Relaxed structures from a DFT study of S on Cu's site at the extrinsic stacking fault on (111) in Cu (Fm-3m)

They can include metastable forms and reference structures, such as a clean host or a free molecule. Learned potentials proposed many of the starting structures, and made any amorphous part.

A guest at one site (Cu155S), relaxed in r2SCAN:
156
Lattice="7.5852 -4.3793 0 0 8.7586 0 0 0 26.8477" pbc="T T T"
Cu 5.057 -2.92 2.056
Cu 7.584 -2.92 2.055
Cu 3.793 -0.731 2.055
Cu 6.321 -0.73 2.055
Cu 2.528 1.46 2.053
Cu 5.058 1.459 2.055
Cu 6.321 3.649 2.055
Cu 1.264 3.65 2.055
Cu 3.793 3.65 2.055
Cu 0 5.839 2.056
Cu 2.528 5.839 2.055
Cu 1.263 8.028 2.055
Cu 2.528 -1.46 4.116
Cu 5.058 -1.46 4.118
Cu 1.264 0.73 4.114
Cu 3.792 0.73 4.114
Cu 6.321 0.729 4.118
Cu 0 2.919 4.116
Cu 2.528 2.919 4.114
Cu 5.057 2.919 4.116
Cu 7.584 2.92 4.118
Cu 1.265 5.11 4.118
Cu 3.792 5.11 4.118
Cu 6.321 5.108 4.118
Cu 3.793 -2.188 6.179
Cu 6.322 -2.191 6.179
Cu 0.002 0.001 6.177
Cu 2.528 0.001 6.176
Cu 5.055 0.001 6.177
Cu 1.265 2.189 6.176
Cu 3.791 2.189 6.176
Cu 6.32 2.189 6.179
Cu 0.001 4.379 6.179
Cu 2.528 4.377 6.177
Cu 5.055 4.379 6.179
Cu 1.264 6.57 6.179
Cu 5.057 -2.92 8.241
Cu 1.267 -0.732 8.239
Cu 3.79 -0.732 8.239
Cu 6.315 -0.726 8.232
Cu -0.001 1.464 8.239
Cu 2.528 1.46 8.241
Cu 5.057 1.464 8.239
Cu 1.261 3.648 8.239
Cu 3.796 3.648 8.239
Cu 6.327 3.653 8.232
Cu 0 5.839 8.241
Cu 2.528 5.832 8.232
Cu 6.323 -3.646 10.311
Cu 5.053 -1.46 10.311
Cu 7.57 -1.451 10.296
Cu 1.25 0.722 10.285
Cu 3.806 0.722 10.285
Cu 6.319 0.734 10.311
Cu 2.528 2.935 10.285
Cu 5.071 2.928 10.296
Cu 1.262 5.106 10.311
Cu 3.795 5.106 10.311
Cu 0.004 7.299 10.311
Cu 2.528 7.282 10.296
Cu 5.057 -2.92 12.387
Cu 7.556 -2.92 12.387
Cu 3.807 -0.755 12.387
Cu 6.321 -0.73 12.387
S 2.528 1.46 12.387
Cu 5.086 1.46 12.387
Cu 6.321 3.649 12.387
Cu 1.25 3.674 12.387
Cu 3.807 3.674 12.387
Cu 0 5.839 12.387
Cu 2.528 5.839 12.387
Cu 1.25 8.004 12.387
Cu 3.795 -2.186 14.462
Cu 6.323 -2.193 14.462
Cu 2.528 -0.016 14.489
Cu 5.071 -0.009 14.477
Cu 1.25 2.198 14.489
Cu 3.806 2.198 14.489
Cu 6.319 2.186 14.462
Cu 0.004 4.379 14.462
Cu 2.528 4.396 14.477
Cu 5.053 4.379 14.462
Cu 7.57 4.371 14.477
Cu 1.262 6.572 14.462
Cu 5.057 -2.92 16.532
Cu 1.261 -0.728 16.534
Cu 3.796 -0.728 16.534
Cu 6.327 -0.733 16.541
Cu -0.001 1.456 16.534
Cu 2.528 1.46 16.532
Cu 5.057 1.456 16.534
Cu 6.315 3.646 16.541
Cu 1.267 3.652 16.534
Cu 3.79 3.652 16.534
Cu 0 5.839 16.532
Cu 2.528 5.846 16.541
Cu 6.322 -3.648 18.594
Cu 2.528 -1.457 18.596
Cu 5.055 -1.459 18.594
Cu 1.265 0.731 18.597
Cu 3.791 0.731 18.597
Cu 6.32 0.731 18.594
Cu 0.002 2.918 18.596
Cu 2.528 2.918 18.597
Cu 5.055 2.918 18.596
Cu 1.264 5.108 18.594
Cu 3.793 5.108 18.594
Cu 0.001 7.299 18.594
Cu 6.321 -2.189 20.655
Cu 0 0 20.657
Cu 2.528 0 20.659
Cu 5.057 0 20.657
Cu 7.584 0 20.655
Cu 1.264 2.19 20.659
Cu 3.792 2.19 20.659
Cu 6.321 2.191 20.655
Cu 2.528 4.379 20.657
Cu 5.058 4.379 20.655
Cu 1.265 6.568 20.655
Cu 3.792 6.568 20.655
Cu 5.057 -2.92 22.717
Cu 7.584 -2.919 22.718
Cu 3.793 -0.731 22.718
Cu 6.321 -0.73 22.718
Cu 2.528 1.46 22.72
Cu 5.058 1.46 22.718
Cu 6.321 3.649 22.718
Cu 1.263 3.65 22.718
Cu 3.793 3.65 22.718
Cu 0 5.839 22.717
Cu 2.528 5.839 22.718
Cu 1.264 8.028 22.718
Cu 6.321 -3.65 24.779
Cu 5.057 -1.46 24.779
Cu 7.584 -1.459 24.78
Cu 1.263 0.729 24.78
Cu 3.793 0.729 24.78
Cu 6.321 0.73 24.779
Cu 2.528 2.92 24.78
Cu 5.058 2.92 24.78
Cu 1.264 5.11 24.779
Cu 3.793 5.11 24.779
Cu 0 7.299 24.779
Cu 2.528 7.298 24.78
Cu 3.793 -2.19 26.841
Cu 6.321 -2.189 26.841
Cu 2.528 -0.001 26.841
Cu 5.058 -0.001 26.84
Cu 1.263 2.19 26.841
Cu 3.793 2.19 26.841
Cu 6.321 2.19 26.841
Cu 0 4.379 26.841
Cu 2.528 4.381 26.84
Cu 5.057 4.379 26.841
Cu 7.584 4.379 26.84
Cu 1.264 6.568 26.841

A guest at one site (Cu155S), relaxed in r2SCAN:
156
Lattice="7.5852 -4.3793 0 0 8.7586 0 0 0 26.8477" pbc="T T T"
Cu 5.058 -2.919 2.051
Cu 1.264 -0.73 2.05
Cu 3.793 -0.73 2.053
Cu 6.321 -0.731 2.051
Cu 0 1.46 2.05
Cu 2.528 1.46 2.05
Cu 5.056 1.46 2.051
Cu 1.264 3.65 2.053
Cu 3.793 3.648 2.051
Cu 6.321 3.649 2.053
Cu 0.001 5.839 2.051
Cu 2.528 5.839 2.051
Cu 6.322 -3.649 4.113
Cu 2.528 -1.459 4.113
Cu 5.058 -1.46 4.114
Cu 1.264 0.73 4.111
Cu 3.791 0.73 4.113
Cu 6.321 0.73 4.109
Cu 0.001 2.918 4.113
Cu 2.528 2.919 4.113
Cu 5.056 2.919 4.114
Cu 1.264 5.11 4.114
Cu 3.793 5.109 4.109
Cu 0.001 7.3 4.113
Cu 6.32 -2.189 6.174
Cu 2.53 -0.001 6.177
Cu 5.06 0 6.172
Cu 7.584 0.003 6.172
Cu 1.264 2.191 6.177
Cu 3.794 2.19 6.174
Cu 6.319 2.187 6.172
Cu 2.53 4.382 6.172
Cu 5.054 4.379 6.172
Cu 7.584 4.379 6.177
Cu 1.264 6.568 6.174
Cu 3.794 6.567 6.172
Cu 7.571 -2.911 8.223
Cu 3.807 -0.738 8.232
Cu 6.325 -0.73 8.238
Cu 2.543 1.468 8.223
Cu 5.055 1.456 8.238
Cu 7.583 1.463 8.238
Cu 3.789 3.65 8.238
Cu 6.306 3.641 8.232
Cu 1.264 3.666 8.232
Cu 2.531 5.842 8.238
Cu 5.058 5.835 8.238
Cu 1.264 8.012 8.223
Cu 5.059 -1.461 10.319
Cu 7.57 -1.43 10.319
S 1.264 0.73 10.327
Cu 3.826 0.728 10.319
Cu 6.321 0.73 10.319
Cu 2.543 2.949 10.319
Cu 5.054 2.918 10.319
Cu 7.567 2.892 10.319
Cu 1.264 5.112 10.319
Cu 3.793 5.109 10.319
Cu 6.288 5.107 10.319
Cu 2.546 7.271 10.319
Cu 7.571 -2.911 12.413
Cu 3.807 -0.738 12.404
Cu 6.325 -0.729 12.399
Cu 2.543 1.468 12.413
Cu 5.055 1.456 12.399
Cu 7.583 1.463 12.399
Cu 3.789 3.65 12.399
Cu 6.307 3.641 12.404
Cu 1.264 3.666 12.404
Cu 2.531 5.842 12.399
Cu 5.058 5.835 12.399
Cu 1.264 8.012 12.413
Cu 6.32 -2.189 14.469
Cu 2.53 -0.001 14.464
Cu 5.06 -0.001 14.468
Cu 7.584 0.003 14.468
Cu 1.264 2.192 14.464
Cu 3.793 2.19 14.469
Cu 6.319 2.187 14.468
Cu 2.529 4.383 14.468
Cu 5.053 4.379 14.468
Cu 7.583 4.378 14.464
Cu 1.264 6.568 14.469
Cu 3.795 6.566 14.468
Cu 5.059 -2.92 16.535
Cu 1.264 -0.729 16.532
Cu 3.791 -0.729 16.531
Cu 6.322 -0.731 16.535
Cu 0.001 1.459 16.532
Cu 2.528 1.459 16.532
Cu 5.055 1.459 16.535
Cu 1.264 3.648 16.531
Cu 3.791 3.648 16.535
Cu 6.323 3.65 16.531
Cu 0.001 5.841 16.535
Cu 2.528 5.841 16.535
Cu 6.322 -3.649 18.594
Cu 2.528 -1.459 18.594
Cu 5.055 -1.459 18.593
Cu 1.264 0.73 18.593
Cu 3.792 0.73 18.594
Cu 6.321 0.73 18.592
Cu 0 2.918 18.594
Cu 2.528 2.918 18.594
Cu 5.058 2.92 18.593
Cu 1.264 5.108 18.593
Cu 3.793 5.109 18.592
Cu 0.001 7.3 18.594
Cu 3.792 -2.19 20.655
Cu 6.32 -2.189 20.654
Cu 0 0 20.655
Cu 2.529 0 20.655
Cu 5.057 0 20.655
Cu 1.264 2.19 20.655
Cu 3.794 2.19 20.654
Cu 6.321 2.189 20.655
Cu 0 4.379 20.655
Cu 2.529 4.379 20.655
Cu 5.057 4.38 20.655
Cu 1.264 6.567 20.654
Cu 5.056 -2.919 22.716
Cu 7.584 -2.919 22.716
Cu 3.793 -0.73 22.715
Cu 6.32 -0.73 22.716
Cu 2.53 1.461 22.716
Cu 5.057 1.461 22.716
Cu 1.264 3.65 22.715
Cu 3.794 3.649 22.716
Cu 6.321 3.649 22.715
Cu 0 5.838 22.716
Cu 2.528 5.838 22.716
Cu 1.264 8.027 22.716
Cu 6.32 -3.65 24.776
Cu 2.529 -1.46 24.776
Cu 5.057 -1.46 24.777
Cu 1.264 0.73 24.776
Cu 3.793 0.73 24.776
Cu 6.321 0.73 24.777
Cu 0 2.92 24.776
Cu 2.529 2.92 24.776
Cu 5.057 2.92 24.777
Cu 1.264 5.109 24.777
Cu 3.793 5.109 24.777
Cu 0 7.298 24.776
Cu 3.793 -2.19 26.838
Cu 6.32 -2.189 26.837
Cu 2.529 -0.001 26.838
Cu 5.057 0 26.838
Cu 1.264 2.191 26.838
Cu 3.793 2.19 26.837
Cu 6.321 2.19 26.838
Cu 0 4.379 26.838
Cu 2.528 4.379 26.838
Cu 5.057 4.379 26.838
Cu 7.584 4.379 26.838
Cu 1.264 6.568 26.837

A guest at one site (Cu155S), relaxed in r2SCAN:
156
Lattice="7.5852 -4.3793 0 0 8.7586 0 0 0 26.8477" pbc="T T T"
Cu 5.057 -2.92 2.043
Cu 1.265 -0.729 2.049
Cu 3.792 -0.729 2.049
Cu 6.32 -0.73 2.049
Cu 0.001 1.46 2.049
Cu 2.528 1.46 2.045
Cu 5.056 1.46 2.049
Cu 1.264 3.649 2.049
Cu 3.792 3.649 2.049
Cu 6.321 3.65 2.049
Cu 0 5.839 2.043
Cu 2.528 5.838 2.049
Cu 5.059 -1.463 4.109
Cu 7.582 -1.458 4.108
Cu 1.263 0.729 4.11
Cu 3.794 0.729 4.11
Cu 6.325 0.73 4.109
Cu 2.528 2.921 4.11
Cu 5.06 2.921 4.108
Cu 7.583 2.916 4.109
Cu 1.262 5.113 4.109
Cu 3.795 5.113 4.109
Cu 6.317 5.109 4.109
Cu 2.528 7.296 4.108
Cu 3.795 -2.185 6.178
Cu 6.324 -2.194 6.178
Cu 2.528 -0.015 6.153
Cu 5.07 -0.008 6.165
Cu 1.251 2.197 6.153
Cu 3.806 2.197 6.153
Cu 6.318 2.186 6.178
Cu 0.005 4.379 6.178
Cu 2.528 4.395 6.165
Cu 5.052 4.379 6.178
Cu 7.571 4.371 6.165
Cu 1.262 6.573 6.178
Cu 7.556 -2.919 8.249
Cu 3.807 -0.756 8.249
Cu 5.086 1.46 8.249
Cu 1.249 3.675 8.249
Cu 3.808 3.675 8.249
Cu 1.25 8.003 8.249
Cu 5.057 -2.92 8.25
Cu 6.32 -0.73 8.25
S 2.528 1.46 8.306
Cu 6.321 3.65 8.25
Cu 0 5.839 8.25
Cu 2.528 5.838 8.25
Cu 6.323 -3.646 10.328
Cu 5.053 -1.46 10.328
Cu 7.568 -1.45 10.342
Cu 6.319 0.734 10.328
Cu 5.074 2.93 10.342
Cu 1.262 5.106 10.328
Cu 3.795 5.106 10.328
Cu 0.004 7.298 10.328
Cu 2.528 7.279 10.342
Cu 1.249 0.721 10.356
Cu 3.808 0.721 10.356
Cu 2.528 2.937 10.356
Cu 5.057 -2.92 12.398
Cu 1.267 -0.732 12.398
Cu 3.79 -0.732 12.398
Cu 6.315 -0.726 12.405
Cu 0 1.463 12.398
Cu 2.528 1.46 12.399
Cu 5.057 1.463 12.398
Cu 1.261 3.648 12.398
Cu 3.796 3.648 12.398
Cu 6.327 3.653 12.405
Cu 0 5.839 12.398
Cu 2.528 5.832 12.405
Cu 3.793 -2.188 14.463
Cu 6.322 -2.19 14.463
Cu 0.002 0.001 14.464
Cu 2.528 0.001 14.466
Cu 5.055 0.001 14.464
Cu 1.265 2.189 14.466
Cu 3.792 2.189 14.466
Cu 6.32 2.189 14.463
Cu 0.001 4.379 14.463
Cu 2.528 4.377 14.464
Cu 5.055 4.379 14.463
Cu 1.264 6.57 14.463
Cu 5.057 -2.92 16.529
Cu 1.265 -0.73 16.531
Cu 3.792 -0.73 16.531
Cu 6.32 -0.73 16.529
Cu 0 1.46 16.531
Cu 2.528 1.46 16.53
Cu 5.057 1.46 16.531
Cu 1.264 3.649 16.531
Cu 3.793 3.649 16.531
Cu 6.322 3.65 16.529
Cu 0 5.839 16.529
Cu 2.528 5.838 16.529
Cu 6.321 -3.649 18.59
Cu 5.057 -1.46 18.59
Cu 7.584 -1.459 18.59
Cu 1.264 0.73 18.59
Cu 3.793 0.73 18.59
Cu 6.321 0.73 18.59
Cu 2.528 2.92 18.59
Cu 5.058 2.92 18.59
Cu 1.264 5.109 18.59
Cu 3.793 5.109 18.59
Cu 0 7.299 18.59
Cu 2.528 7.297 18.59
Cu 6.321 -2.189 20.652
Cu -0.001 0 20.651
Cu 2.528 -0.001 20.651
Cu 5.058 0 20.651
Cu 7.584 0 20.652
Cu 1.263 2.19 20.651
Cu 3.794 2.19 20.651
Cu 6.321 2.191 20.652
Cu 2.528 4.38 20.651
Cu 5.058 4.379 20.652
Cu 1.265 6.568 20.652
Cu 3.792 6.568 20.652
Cu 5.057 -2.92 22.711
Cu 1.264 -0.731 22.712
Cu 3.793 -0.731 22.712
Cu 6.321 -0.73 22.713
Cu -0.001 1.46 22.712
Cu 2.528 1.46 22.71
Cu 5.058 1.46 22.712
Cu 1.264 3.65 22.712
Cu 3.793 3.65 22.712
Cu 6.321 3.65 22.713
Cu 0 5.839 22.711
Cu 2.528 5.839 22.713
Cu 6.321 -3.65 24.774
Cu 2.528 -1.46 24.772
Cu 5.057 -1.46 24.774
Cu 1.264 0.73 24.773
Cu 3.793 0.73 24.773
Cu 6.321 0.73 24.774
Cu 0 2.92 24.772
Cu 2.528 2.92 24.773
Cu 5.057 2.92 24.772
Cu 1.264 5.109 24.774
Cu 3.792 5.109 24.774
Cu 0 7.299 24.774
Cu 3.792 -2.19 26.834
Cu 6.322 -2.189 26.834
Cu 0 0 26.835
Cu 2.528 0 26.833
Cu 5.057 0 26.835
Cu 1.264 2.19 26.833
Cu 3.793 2.19 26.833
Cu 6.32 2.191 26.834
Cu 0 4.378 26.834
Cu 2.528 4.379 26.835
Cu 5.057 4.378 26.834
Cu 1.265 6.569 26.834

A guest at one site (Cu155S), relaxed in r2SCAN:
156
Lattice="7.5852 -4.3793 0 0 8.7586 0 0 0 26.8477" pbc="T T T"
Cu 5.057 -2.92 2.059
Cu 7.555 -2.92 2.059
Cu 3.808 -0.756 2.059
Cu 6.321 -0.73 2.059
S 2.528 1.46 2.06
Cu 5.087 1.46 2.059
Cu 6.321 3.649 2.059
Cu 1.249 3.676 2.059
Cu 3.808 3.676 2.059
Cu 0 5.839 2.059
Cu 2.528 5.839 2.059
Cu 1.249 8.002 2.059
Cu 6.323 -3.645 4.133
Cu 5.052 -1.46 4.133
Cu 7.57 -1.451 4.145
Cu 6.319 0.734 4.133
Cu 5.072 2.928 4.145
Cu 1.262 5.105 4.133
Cu 3.795 5.105 4.133
Cu 0.005 7.299 4.133
Cu 2.528 7.281 4.145
Cu 1.249 0.721 4.158
Cu 3.807 0.721 4.158
Cu 2.528 2.937 4.158
Cu 6.318 -2.19 6.201
Cu 2.528 -0.001 6.202
Cu 5.059 -0.001 6.201
Cu 7.584 0.003 6.201
Cu 1.263 2.19 6.202
Cu 3.794 2.19 6.202
Cu 6.324 2.189 6.201
Cu 2.528 4.382 6.201
Cu 5.058 4.382 6.201
Cu 7.583 4.378 6.201
Cu 1.262 6.566 6.201
Cu 3.795 6.566 6.201
Cu 5.057 -2.92 8.265
Cu 1.264 -0.729 8.261
Cu 3.793 -0.729 8.261
Cu 6.322 -0.73 8.259
Cu 0.001 1.459 8.261
Cu 2.528 1.46 8.265
Cu 5.056 1.459 8.261
Cu 1.265 3.649 8.261
Cu 3.792 3.649 8.261
Cu 6.32 3.649 8.259
Cu 0 5.839 8.265
Cu 2.528 5.84 8.259
Cu 2.528 -1.459 10.327
Cu 5.058 -1.459 10.327
Cu 1.264 0.73 10.328
Cu 3.793 0.73 10.328
Cu 6.321 0.729 10.327
Cu 0 2.919 10.327
Cu 2.528 2.92 10.328
Cu 5.056 2.919 10.327
Cu 7.584 2.92 10.327
Cu 1.265 5.11 10.327
Cu 3.792 5.11 10.327
Cu 6.321 5.108 10.327
Cu 5.057 -2.92 12.392
Cu 7.584 -2.92 12.391
Cu 3.793 -0.731 12.391
Cu 6.322 -0.73 12.391
Cu 2.528 1.46 12.393
Cu 5.058 1.46 12.391
Cu 6.32 3.649 12.391
Cu 1.264 3.65 12.391
Cu 3.793 3.65 12.391
Cu 0 5.839 12.392
Cu 2.528 5.84 12.391
Cu 1.264 8.028 12.391
Cu 6.321 -2.189 14.456
Cu 2.528 -0.001 14.456
Cu 5.058 -0.001 14.456
Cu 7.584 0 14.456
Cu 1.263 2.19 14.456
Cu 3.794 2.19 14.456
Cu 6.321 2.191 14.456
Cu 2.528 4.38 14.456
Cu 5.058 4.379 14.456
Cu 7.584 4.379 14.456
Cu 1.265 6.568 14.456
Cu 3.792 6.568 14.456
Cu 5.057 -2.92 16.521
Cu 1.264 -0.731 16.521
Cu 3.793 -0.731 16.521
Cu 6.321 -0.73 16.522
Cu -0.001 1.46 16.521
Cu 2.528 1.46 16.52
Cu 5.058 1.46 16.521
Cu 1.264 3.65 16.521
Cu 3.793 3.65 16.521
Cu 6.321 3.65 16.522
Cu 0 5.839 16.521
Cu 2.528 5.839 16.522
Cu 6.321 -3.649 18.582
Cu 2.528 -1.46 18.581
Cu 5.057 -1.46 18.582
Cu 1.264 0.73 18.581
Cu 3.793 0.73 18.581
Cu 6.321 0.73 18.582
Cu -0.001 2.92 18.581
Cu 2.528 2.92 18.581
Cu 5.057 2.92 18.581
Cu 1.264 5.109 18.582
Cu 3.793 5.109 18.582
Cu 0 7.299 18.582
Cu 3.792 -2.19 20.642
Cu 6.321 -2.189 20.642
Cu 0 0 20.643
Cu 2.528 0 20.641
Cu 5.057 0 20.643
Cu 1.264 2.19 20.641
Cu 3.792 2.19 20.641
Cu 6.321 2.191 20.642
Cu -0.001 4.378 20.642
Cu 2.528 4.379 20.643
Cu 5.057 4.378 20.642
Cu 1.265 6.569 20.642
Cu 5.057 -2.92 22.699
Cu 1.265 -0.73 22.703
Cu 3.792 -0.73 22.703
Cu 6.32 -0.73 22.705
Cu 0.001 1.46 22.703
Cu 2.528 1.46 22.699
Cu 5.056 1.46 22.703
Cu 1.264 3.649 22.703
Cu 3.793 3.649 22.703
Cu 6.322 3.65 22.705
Cu 0 5.839 22.699
Cu 2.528 5.838 22.705
Cu 5.058 -1.463 24.764
Cu 7.583 -1.458 24.764
Cu 1.263 0.729 24.764
Cu 3.794 0.729 24.764
Cu 6.324 0.73 24.764
Cu 2.528 2.921 24.764
Cu 5.059 2.921 24.764
Cu 7.584 2.916 24.764
Cu 1.262 5.112 24.764
Cu 3.795 5.112 24.764
Cu 6.318 5.11 24.764
Cu 2.528 7.296 24.764
Cu 3.795 -2.186 26.832
Cu 6.323 -2.194 26.832
Cu 2.528 -0.017 26.807
Cu 5.072 -0.009 26.82
Cu 1.249 2.198 26.807
Cu 3.807 2.198 26.807
Cu 6.319 2.185 26.832
Cu 0.005 4.38 26.832
Cu 2.528 4.397 26.82
Cu 5.052 4.38 26.832
Cu 7.57 4.37 26.82
Cu 1.262 6.573 26.832

A guest at one site (Cu155S), relaxed in r2SCAN:
156
Lattice="7.5852 -4.3793 0 0 8.7586 0 0 0 26.8477" pbc="T T T"
Cu 5.042 -2.911 2.081
Cu 1.279 -0.738 2.094
Cu 3.79 -0.726 2.069
Cu 6.318 -0.734 2.069
Cu 0 1.477 2.094
Cu 2.544 1.469 2.081
Cu 5.061 1.46 2.069
Cu 1.267 3.645 2.069
Cu 6.306 3.641 2.094
Cu 3.795 3.654 2.069
Cu 0 5.821 2.081
Cu 2.524 5.839 2.069
Cu 6.32 -3.649 4.137
Cu 2.531 -1.461 4.137
Cu 5.055 -1.457 4.137
Cu 1.265 0.731 4.137
Cu 3.796 0.73 4.137
Cu 6.319 0.727 4.137
Cu 0 2.923 4.137
Cu 2.53 2.923 4.137
Cu 5.054 2.918 4.137
Cu 1.266 5.107 4.137
Cu 3.789 5.109 4.137
Cu 0 7.298 4.137
Cu 3.793 -2.19 6.196
Cu 6.322 -2.19 6.198
Cu 0 0 6.202
Cu 2.528 0 6.198
Cu 5.057 0 6.202
Cu 1.264 2.189 6.198
Cu 3.792 2.189 6.196
Cu 6.321 2.19 6.198
Cu 0 4.38 6.196
Cu 2.528 4.379 6.202
Cu 5.057 4.379 6.198
Cu 1.264 6.57 6.198
Cu 5.057 -2.92 8.257
Cu 1.264 -0.73 8.259
Cu 3.792 -0.731 8.258
Cu 6.322 -0.73 8.258
Cu 0 1.46 8.259
Cu 2.528 1.46 8.257
Cu 5.056 1.461 8.258
Cu 1.263 3.65 8.258
Cu 3.793 3.648 8.258
Cu 6.321 3.649 8.259
Cu 0 5.839 8.257
Cu 2.529 5.84 8.258
Cu 6.321 -3.649 10.324
Cu 2.529 -1.46 10.325
Cu 5.057 -1.46 10.323
Cu 1.264 0.73 10.324
Cu 3.792 0.729 10.323
Cu 6.321 0.73 10.323
Cu 0 2.921 10.325
Cu 2.528 2.92 10.323
Cu 5.056 2.919 10.325
Cu 1.265 5.11 10.323
Cu 3.793 5.109 10.323
Cu 0 7.299 10.324
Cu 5.056 -2.919 12.387
Cu 1.265 -0.73 12.389
Cu 3.793 -0.731 12.389
Cu 6.321 -0.729 12.389
Cu 0 1.461 12.389
Cu 2.529 1.46 12.387
Cu 5.056 1.46 12.389
Cu 3.792 3.648 12.389
Cu 6.32 3.649 12.389
Cu 1.264 3.651 12.389
Cu 0 5.838 12.387
Cu 2.53 5.839 12.389
Cu 3.792 -2.189 14.453
Cu 6.32 -2.189 14.452
Cu 0 0 14.452
Cu 2.529 0 14.452
Cu 5.057 0 14.452
Cu 1.265 2.19 14.452
Cu 3.793 2.19 14.453
Cu 6.321 2.189 14.452
Cu 0 4.379 14.453
Cu 2.528 4.379 14.452
Cu 5.056 4.38 14.452
Cu 1.264 6.568 14.452
Cu 5.056 -2.919 16.518
Cu 1.265 -0.73 16.518
Cu 3.793 -0.73 16.519
Cu 6.321 -0.73 16.519
Cu 0 1.46 16.518
Cu 2.529 1.46 16.518
Cu 5.057 1.46 16.519
Cu 1.264 3.65 16.519
Cu 3.792 3.649 16.519
Cu 6.321 3.649 16.518
Cu 0 5.838 16.518
Cu 2.528 5.839 16.519
Cu 6.321 -3.649 18.577
Cu 2.528 -1.46 18.579
Cu 5.056 -1.461 18.578
Cu 1.264 0.73 18.577
Cu 3.792 0.731 18.578
Cu 6.322 0.73 18.578
Cu 0 2.919 18.579
Cu 2.529 2.919 18.578
Cu 5.057 2.92 18.579
Cu 1.263 5.109 18.578
Cu 3.793 5.11 18.578
Cu 0 7.299 18.577
Cu 3.792 -2.189 20.642
Cu 6.321 -2.191 20.639
Cu 0 0 20.636
Cu 2.528 0 20.639
Cu 5.057 0 20.635
Cu 1.264 2.189 20.639
Cu 3.793 2.19 20.642
Cu 6.322 2.19 20.639
Cu 0 4.379 20.642
Cu 2.528 4.379 20.635
Cu 5.058 4.38 20.639
Cu 1.263 6.569 20.639
Cu 5.054 -2.918 22.7
Cu 1.265 -0.731 22.699
Cu 3.796 -0.73 22.7
Cu 6.319 -0.727 22.7
Cu 0 1.461 22.699
Cu 2.531 1.461 22.7
Cu 5.055 1.457 22.7
Cu 3.789 3.65 22.7
Cu 6.32 3.649 22.699
Cu 1.266 3.652 22.7
Cu 0 5.836 22.7
Cu 2.53 5.836 22.7
Cu 6.306 -3.641 24.744
Cu 1.279 0.738 24.744
Cu 0 7.282 24.744
Cu 2.544 -1.469 24.756
Cu 5.061 -1.459 24.768
Cu 3.791 0.726 24.768
Cu 6.318 0.734 24.768
Cu 0 2.937 24.756
Cu 2.524 2.92 24.768
Cu 5.041 2.911 24.756
Cu 1.267 5.113 24.768
Cu 3.795 5.105 24.768
Cu 3.793 -2.19 26.842
Cu 6.306 -2.163 26.842
S 0 0 26.841
Cu 2.559 0 26.842
Cu 5.057 0 26.843
Cu 1.279 2.216 26.842
Cu 3.793 2.19 26.842
Cu 6.306 2.164 26.842
Cu 0 4.379 26.842
Cu 2.528 4.379 26.843
Cu 5.027 4.379 26.842
Cu 1.279 6.543 26.842
